Relaxed structures: amorphous Si44B36Y20 oxynitride with 20% N

A learned potential made each cell by melting and quenching, and DFT then relaxed it at 0 K.

A cell of the glass, with its volume free (B14N12O49Si17Y8), relaxed in r2SCAN+rVV10:
100
Lattice="10.8742 0 0 0 10.8742 0 0 0 10.8742" pbc="T T T"
O 10.346 2.951 0.004
O 7.944 3.788 0.703
Y 9.553 0.679 0.768
Si 6.864 4.946 1.064
Si 6.086 0.691 1.307
Si 1.637 7.246 1.314
Y 1.974 10.337 1.339
O 7.646 0.531 1.583
O 7.786 6.216 1.618
O 10.581 9.668 1.571
O 0.628 1.177 1.739
O 2.374 5.831 1.702
O 10.825 7.272 1.668
O 5.472 2.131 1.782
B 10.094 8.466 1.94
O 6.189 8.218 2.037
N 5.135 10.469 2.219
O 5.882 4.643 2.278
O 0.959 3.727 2.448
O 2.202 8.325 2.416
O 8.823 8.32 2.463
B 5.396 9.131 2.634
O 3.515 3.639 2.72
Si 7.479 7.451 2.691
Si 5.097 3.329 2.794
Si 2.251 4.632 2.776
Si 0.343 2.292 2.858
O 9.595 2.482 2.86
N 2.816 0.146 3.627
Si 4.472 10.746 3.794
O 4.697 8.984 3.887
B 9.117 3.146 4.021
B 1.922 0.957 4.16
N 9.026 4.512 4.218
O 2.035 5.381 4.186
O 7.019 7.16 4.204
O 5.53 3.09 4.313
N 0.852 1.726 4.403
Y 2.839 7.539 4.356
O 9.935 9.131 4.943
O 8.939 2.139 5.05
N 5.317 0.516 5.064
N 4.589 6.195 5.369
Y 10.175 0.246 5.648
Si 5.504 2.12 5.622
Si 6.185 6.797 5.633
Si 8.591 5.221 5.67
Y 0.648 5.15 5.897
O 9.502 6.586 5.939
N 1.03 7.42 5.922
O 7.076 5.518 6.117
Si 10.321 8.041 6.055
B 3.788 5.536 6.199
O 2.988 8.728 6.188
O 6.864 2.49 6.477
O 4.319 2.537 6.634
Si 8.449 2.591 6.576
N 6.142 8.08 6.733
Y 4.696 9.895 6.699
N 9.254 4.082 6.849
O 0.913 0.048 6.866
O 2.774 5.098 6.853
B 1.986 8.031 6.872
O 3.11 0.622 7.439
O 9.091 1.37 7.468
O 10.038 8.887 7.47
B 1.748 0.711 7.668
B 4.098 1.727 7.806
O 5.301 0.842 8.05
B 9.802 4.617 8.135
O 0.228 5.074 8.061
B 6.14 8.067 8.137
N 2.014 7.75 8.235
O 1.313 1.515 8.707
O 7.607 10.783 8.65
B 8.691 0.8 8.797
O 5.583 9.276 8.762
O 3.719 2.487 8.947
O 6.493 7.081 9.033
Si 10.281 9.345 9.032
O 4.403 5.886 9.105
Si 6.087 10.812 9.132
Y 2.296 5.706 9.227
N 8.974 4.673 9.284
O 9.781 0.012 9.399
B 5.625 6.12 9.545
B 1.733 8.332 9.472
O 0.954 9.522 9.555
O 8.368 1.875 9.786
Si 2.448 1.984 9.808
O 9.528 8.261 9.944
Si 8.829 3.363 10.258
O 1.829 3.387 10.453
O 5.773 0.397 10.619
O 6.153 5.391 10.608
N 2.068 7.643 10.666
B 0.56 3.843 10.774
O 0.418 5.182 10.813
Y 9.447 6.368 10.755
O 2.778 0.843 10.864

A cell of the glass, with its volume free (B14N12O49Si17Y8), relaxed in r2SCAN+rVV10:
100
Lattice="10.8895 0 0 0 10.8895 0 0 0 10.8895" pbc="T T T"
N 3.453 6.21 0.16
O 4.823 3.919 0.43
O 7.644 5.599 0.606
O 9.606 7.371 0.645
Si 5.065 0.055 0.668
B 9.662 8.739 0.719
B 9.781 10.551 0.866
Y 7.479 1.801 0.965
O 6.615 10.61 0.971
O 9.782 1.048 1.05
Si 0.335 1.887 1.111
O 0.937 5.074 1.15
O 3.081 2.725 1.743
N 10.355 9.514 1.743
O 3.918 0.174 1.779
O 1.361 0.829 1.785
B 7.636 4.869 1.767
Si 3.854 6.413 1.777
O 8.253 3.679 1.878
Si 4.524 3.546 1.99
B 0.114 4.544 2.07
O 0.071 3.092 2.232
O 5.264 7.133 2.183
O 2.521 7.386 2.182
Si 2.826 1.221 2.393
N 5.726 2.559 2.506
O 3.92 4.96 2.632
B 6.523 6.85 2.696
O 6.962 5.461 2.832
O 10.2 5.184 2.95
O 7.433 7.721 3.113
B 10.39 9.292 3.139
N 7.712 1.34 3.328
O 0.249 8.113 3.54
Si 1.903 8.062 3.543
B 6.446 2.052 3.599
O 2.347 9.594 3.794
Y 9.308 3.043 3.885
N 2.813 1.399 4.056
Y 9.015 6.609 4.126
N 9.705 10.072 4.102
Si 8.234 0.155 4.412
O 2.486 7.058 4.64
Si 2.438 10.861 4.839
O 6.091 2.323 4.912
Y 2.373 3.357 5.208
O 0.255 3.728 5.156
N 7.106 10.214 5.284
O 9.287 1.069 5.502
N 8.863 4.499 5.534
O 0.991 0.188 5.574
Si 10.335 10.673 5.612
O 9.38 7.699 5.862
B 10.253 4.432 5.967
O 3.458 10.496 6.042
Si 3.149 7.08 6.132
O 4.73 7.008 6.197
Si 5.812 2.871 6.372
B 6.877 9.648 6.416
O 4.191 3.035 6.558
O 6.524 4.331 6.592
O 2.466 5.722 6.699
B 7.997 4.407 6.787
O 2.557 8.421 6.858
B 9.854 8.367 6.916
O 10.103 9.729 6.913
B 3.18 9.639 7.066
N 10.725 5.116 7.157
N 1.994 3.326 7.442
O 6.338 1.842 7.515
O 8.137 5.748 7.528
O 6.68 9.065 7.561
O 8.461 3.318 7.706
Si 1.442 4.892 7.694
B 3.361 3.071 7.779
Y 6.113 6.698 7.813
Si 9.653 6.064 8.064
O 10.065 7.662 8.1
O 3.534 10.014 8.313
Si 7.526 2.316 8.552
N 3.88 2.948 9.05
O 1.537 5.515 9.197
O 4.305 7.643 9.189
O 5.08 5.494 9.258
O 7.975 1.043 9.427
Si 3.542 9.044 9.618
O 6.769 3.226 9.743
O 9.586 5.73 9.667
O 7.511 7.532 9.733
Y 7.262 9.805 9.715
B 4.293 6.377 9.89
Si 5.179 2.971 10.03
O 2.134 8.813 10.292
Y 2.371 3.903 10.526
O 4.726 9.755 10.505
O 0.791 2.485 10.628
Si 8.495 6.566 10.559
O 5.275 1.46 10.737
N 9.194 9.756 10.73
Y 1.216 6.991 10.867

A cell of the glass, with its volume free (B14N12O49Si17Y8), relaxed in r2SCAN+rVV10:
100
Lattice="10.8656 0 0 0 10.8656 0 0 0 10.8656" pbc="T T T"
O 1.492 1.209 0.001
O 9.474 9.649 0.32
N 3.643 2.468 0.49
N 2.583 9.048 0.639
B 2.39 1.921 0.762
O 0.773 5.206 0.831
B 9.832 1.7 0.953
Si 10.148 4.513 1.05
O 10.372 2.941 1.079
O 4.87 9.916 1.235
O 6.155 2.829 1.308
B 3.684 9.298 1.442
O 4.401 6.588 1.673
Y 3.042 4.628 1.885
O 7.415 10.048 1.88
Si 9.059 10.05 1.867
O 1.886 2.31 2.037
N 9.628 0.827 2.084
Y 6.188 8.083 2.069
O 7.01 4.891 2.164
Y 5.859 0.731 2.396
O 9.406 4.924 2.399
B 8.165 5.569 2.355
N 8.161 6.979 2.411
B 6.318 3.693 2.467
B 3.516 7.189 2.526
O 3.746 8.572 2.75
B 9.081 7.885 2.773
O 4.924 4.084 3.013
N 9.74 8.998 2.99
O 2.576 6.49 3.159
O 3.838 0.559 3.416
B 9.776 1.334 3.396
Si 1.241 2.745 3.452
O 6.943 2.782 3.476
O 1.474 4.3 3.524
O 10.584 2.376 3.739
B 2.647 0.622 3.973
O 1.908 10.354 4.19
N 6.376 8.477 4.276
O 6.124 10.837 4.381
O 9.072 0.851 4.481
O 2.168 1.855 4.513
Si 5.024 4.549 4.627
O 6.023 5.813 4.629
B 6.839 9.75 4.842
B 6.8 2.904 4.877
Y 4.233 9.402 4.865
O 3.565 4.73 5.247
Y 1.663 5.873 5.195
B 1.414 9.501 5.184
Si 6.37 7.21 5.432
O 2.126 8.355 5.395
B 8.919 1.763 5.482
N 5.549 3.182 5.479
N 8.01 2.843 5.67
O 7.599 9.837 5.944
O 7.859 6.946 6.078
O 0.455 9.834 6.068
Y 3.528 2.615 6.205
O 10.637 6.59 6.205
N 5.015 7.66 6.326
O 1.392 3.831 6.425
O 3.811 0.115 6.518
O 9.445 1.509 6.781
Si 9.216 6.873 6.949
Y 9.377 10.158 6.909
O 2.495 6.546 7.245
Si 8.221 2.527 7.357
Si 3.961 7.224 7.511
Y 1.01 8.182 7.681
O 9.6 8.217 7.785
O 6.934 1.731 7.905
Si 1.449 3.689 8.009
Si 3.912 10.313 8.005
O 8.912 5.788 8.117
O 3.416 8.733 8.105
O 3.15 3.85 8.257
O 1.203 2.137 8.396
O 8.959 3.343 8.507
O 5.458 10.414 8.518
O 4.608 6.196 8.644
O 2.834 0.216 8.917
Si 6.633 0.549 8.989
N 0.522 4.75 9
Si 9.633 4.718 9.042
N 0.056 10.548 8.968
O 8.089 10.617 9.084
Si 1.338 0.762 9.291
Si 4.03 4.828 9.264
O 5.261 3.966 9.87
N 1.22 7.382 9.956
Si 9.557 10.684 9.954
Si 1.304 5.735 10.201
O 6.035 1.336 10.275
O 2.884 5.207 10.401
O 9.426 1.328 10.573
O 9.276 4.956 10.608
B 1.877 8.243 10.785
Si 5.195 2.639 10.851

A cell of the glass, with its volume free (B14N12O49Si17Y8), relaxed in r2SCAN+rVV10:
100
Lattice="10.82 0 0 0 10.82 0 0 0 10.82" pbc="T T T"
B 6.929 5.203 0.16
O 2.204 8.434 0.167
O 6.235 8.733 0.285
Y 8.007 1.582 0.542
O 6.274 6.432 0.478
O 9.827 0.181 0.667
O 8.878 7.214 0.879
O 1.613 1.989 1.194
O 9.91 2.921 1.193
Si 4.401 3.038 1.219
O 4.688 4.608 1.235
O 7.788 4.751 1.172
O 5.741 2.104 1.309
Si 3.461 5.718 1.29
B 1.436 8.413 1.311
O 0.722 7.247 1.513
Si 8.724 5.956 1.852
O 4.724 10.401 1.895
N 2.04 4.845 1.963
O 7.253 0.213 2.061
O 1.392 9.503 2.092
Y 0.36 0.48 2.331
Si 5.778 0.751 2.292
N 3.92 6.997 2.332
Si 1.932 3.178 2.413
Si 0.855 5.993 2.532
O 3.511 2.711 2.564
N 10.115 5.253 2.646
Y 5.692 8.384 2.568
Si 10.04 3.509 2.848
O 7.728 6.553 3.034
N 0.64 2.771 3.398
O 8.681 3.048 3.592
O 9.583 10.666 3.735
O 5.635 1.475 3.782
O 1.588 6.678 3.867
Si 3.188 7.025 3.854
O 3.648 8.577 4.326
Si 7.776 6.559 4.645
O 6.15 9.949 4.61
B 9.271 0.419 4.798
O 3.943 5.97 4.842
O 6.691 7.796 4.778
O 3.828 0.011 5.118
Si 5.361 0.513 5.065
O 9.193 7.037 5.271
B 3.409 9.526 5.298
Y 7.382 3.053 5.353
O 7.212 5.263 5.373
B 6.727 9.001 5.473
N 9.073 1.024 5.977
B 4.442 5.901 6.097
O 0.93 10.796 6.241
O 6.083 1.252 6.287
B 9.618 6.875 6.574
N 2.825 9.175 6.565
O 4.868 7.16 6.741
O 7.194 9.243 6.673
Si 10.557 0.953 6.844
N 4.82 4.712 6.795
O 0.089 7.243 6.88
B 1.634 9.854 6.993
O 2.569 6.529 7.081
O 0.274 2.402 7.156
B 3.837 3.903 7.241
O 7.706 3.595 7.418
Si 3.513 7.826 7.494
O 8.844 6.435 7.587
N 2.856 3.159 7.667
O 0.627 4.833 7.723
Y 6.704 5.867 7.757
Si 1.137 6.351 7.76
Y 7.358 0.231 7.922
Si 1.263 3.36 8.041
O 10.049 0.166 8.232
O 1.104 9.492 8.216
B 10.795 9.95 8.776
Si 7.61 3.315 8.999
N 3.567 8.068 9.109
O 1.203 6.962 9.268
O 7.244 7.458 9.342
O 5.736 10.252 9.346
O 6.91 1.903 9.357
O 9.101 2.895 9.646
N 0.967 2.995 9.72
N 6.896 4.663 9.691
Y 9.66 6.997 9.738
O 2.314 0.536 9.898
O 10.246 9.305 9.87
B 2.555 7.357 9.985
N 7.99 10.272 10.138
B 6.687 9.772 10.193
Si 2.155 2.017 10.448
Y 3.779 9.897 10.399
Si 10.351 3.562 10.491
O 10.207 5.125 10.495
B 6.61 7.491 10.515
O 3.071 6.178 10.628
B 9.308 10.138 10.583
O 3.645 2.663 10.666

A cell of the glass, with its volume free (B14N12O49Si17Y8), relaxed in r2SCAN+rVV10:
100
Lattice="10.8997 0 0 0 10.8997 0 0 0 10.8997" pbc="T T T"
O 4.213 7.167 0
Y 3.311 10.693 0.069
O 8.789 6.49 0.168
O 9.582 0.051 0.313
Si 4.452 5.569 0.284
O 10.863 8.573 0.325
Si 7.201 6.703 0.368
Y 7.353 10.172 0.433
O 2.736 5.253 0.555
O 0.418 5.548 0.609
O 4.062 2.503 0.661
O 5.44 0.267 0.796
Si 5.586 1.878 0.887
Si 10.291 9.793 1.229
B 1.595 5.421 1.3
O 0.471 2.285 1.452
O 2.717 9.286 1.504
O 4.878 5.31 1.907
O 6.849 6.747 1.962
O 8.914 9.244 2.012
O 6.447 2.205 2.223
B 1.397 2.392 2.29
O 0.493 10.261 2.303
B 6.024 5.841 2.529
O 7.594 0.144 2.593
O 1.714 5.359 2.664
Si 1.773 9.247 2.808
B 7.139 1.366 3.116
N 2.431 2.588 3.093
B 8.514 10.073 3.14
N 0.96 7.895 3.434
Y 3.746 4.412 3.713
O 6.184 5.386 3.795
Si 1.458 6.408 3.952
O 2.662 9.91 4.019
O 8.97 9.937 4.333
O 7.416 1.725 4.354
B 2.691 2.051 4.404
O 8.356 7.023 4.421
O 0.166 5.87 4.889
Si 7.269 6.03 4.947
N 2.838 6.063 4.869
N 1.711 1.164 5.049
Y 10.096 8.181 5.021
N 3.783 2.679 5.088
O 5.399 0.791 5.4
O 0.624 3.593 5.483
Si 2.161 10.463 5.469
B 6.741 1.395 5.588
B 4.941 2.151 5.614
O 7.893 4.718 5.665
B 0.143 4.831 5.806
O 10.098 1.416 5.993
Si 0.687 2.045 6.031
O 6.162 6.608 5.963
O 1.003 9.456 6.076
B 3 6.627 6.156
N 6.117 2.678 6.264
O 3.871 7.729 6.362
O 7.576 0.656 6.528
O 3.227 10.449 6.721
Si 7.248 3.774 6.811
Si 5.449 7.688 6.902
O 6.041 9.137 6.923
Si 8.897 1.44 7.039
O 10.592 5.035 7.077
O 2.284 6.379 7.315
N 9.962 7.451 7.309
O 8.515 2.953 7.429
O 1.202 1.888 7.555
Y 5.244 0.032 7.668
B 10.268 6.185 7.78
Y 2.296 8.744 7.843
O 6.677 4.65 8.027
B 9.887 8.565 8.173
O 9.332 0.693 8.446
O 8.726 9.262 8.38
N 5.371 6.992 8.485
B 8.406 10.544 8.707
N 3.792 1.781 8.887
Si 2.103 1.904 8.908
O 0.117 9.038 8.887
Si 5.729 5.413 9.029
O 10.474 5.917 9.182
Y 1.914 5.402 9.272
N 4.231 9.458 9.34
O 7.218 10.828 9.284
O 1.459 3.26 9.607
N 4.252 4.583 9.605
O 1.691 7.618 9.815
Si 5.03 8.068 9.794
O 1.529 0.692 9.88
Si 4.492 2.893 9.913
B 0.597 8.36 10.037
O 6.084 2.506 10.34
Y 10.479 1.968 10.369
O 9.472 3.86 10.612
Si 9.912 5.375 10.639
N 6.23 5.518 10.641
O 6.615 8.176 10.658
